Relaxed point defects in MgSc2O4 (Fd-3m)

Each is one defect in a periodic cell, named by the atoms that it adds and removes. Nearby atoms may have rearranged, and its site needn't be the most stable one. Unless it was free, the lattice is the bulk crystal's, which may come from another functional.

One O vacancy (Mg12O47Sc24), relaxed in r2SCAN:
83
Lattice="8.7457 4.3728 -4.3728 -13.1185 -13.1185 0 -4.3728 8.7457 -4.3728" pbc="T T T"
Mg -3.282 5.463 -7.658
Mg 1.087 9.836 -7.655
Mg -7.623 1.125 -7.623
O -6.64 -2.265 -6.64
Sc -8.748 -2.188 -6.566
O -4.289 0.085 -6.637
O -2.247 2.111 -6.638
Sc -4.338 2.185 -6.562
O 0.076 4.45 -6.637
O 2.108 6.484 -6.62
Sc -0.008 6.556 -6.552
O 4.445 8.816 -6.643
O -10.859 -2.116 -6.485
O -8.833 -0.089 -6.486
O -4.461 4.286 -6.491
Sc 2.178 4.371 -6.549
O -2.112 6.63 -6.486
O -0.078 8.665 -6.482
Mg -5.475 -1.078 -5.475
Mg -1.086 3.281 -5.463
Mg 3.283 7.654 -5.459
O -4.46 -6.481 -4.46
O -15.232 -4.462 -4.46
O -6.484 -4.45 -4.452
O -8.82 -2.111 -4.455
O -10.854 -0.08 -4.451
O -2.108 -0.071 -4.457
O -4.461 2.256 -4.461
O 4.296 2.263 -4.455
O -6.491 4.286 -4.461
Sc -6.56 -6.561 -4.374
Sc -13.127 -4.373 -4.372
Sc -4.375 -4.375 -4.375
Sc -10.925 -2.19 -4.381
Sc -2.194 -2.174 -4.38
O -0.082 -2.109 -4.45
Sc -8.745 0 -4.381
Sc 0.004 0 -4.376
Sc 2.19 2.181 -4.369
O 2.26 4.292 -4.446
Sc -4.379 4.366 -4.379
Sc 4.369 4.372 -4.369
Sc -2.194 6.557 -4.375
O -0.082 6.634 -4.447
O -8.671 -6.638 -4.292
O -11.01 -4.296 -4.297
O -2.267 -4.285 -4.29
O -13.036 -2.265 -4.289
O -4.302 -2.257 -4.302
O -6.637 0.085 -4.289
O 2.114 0.073 -4.3
O -8.661 2.108 -4.291
O 0.081 2.107 -4.298
Sc -6.562 2.185 -4.338
O -2.271 4.444 -4.3
O 6.476 4.45 -4.296
O -4.303 6.473 -4.303
Mg -12.027 -7.653 -3.278
Mg -7.651 -3.28 -3.282
Mg -3.282 1.092 -3.282
O -8.673 -8.673 -2.259
O -6.635 -6.639 -2.263
O -4.29 -4.285 -2.267
O -2.265 -2.243 -2.265
O 0.077 0.077 -2.269
O 2.11 2.106 -2.262
Sc -6.56 -8.749 -2.189
Sc -8.742 -6.564 -2.183
Sc -10.922 -4.375 -2.195
Sc -2.19 -4.334 -2.19
Sc -4.38 -2.174 -2.194
Sc 2.184 -0.003 -2.187
Sc -0.002 2.185 -2.187
Sc -2.189 4.371 -2.189
O -13.198 -8.823 -2.112
O -10.855 -6.48 -2.111
O -8.818 -4.454 -2.113
O -6.484 -2.108 -2.109
O -4.457 -0.071 -2.108
O -2.114 2.263 -2.114
Mg -9.846 -9.844 -1.078
Mg -5.45 -5.471 -1.101
Mg -1.09 -1.082 -1.09
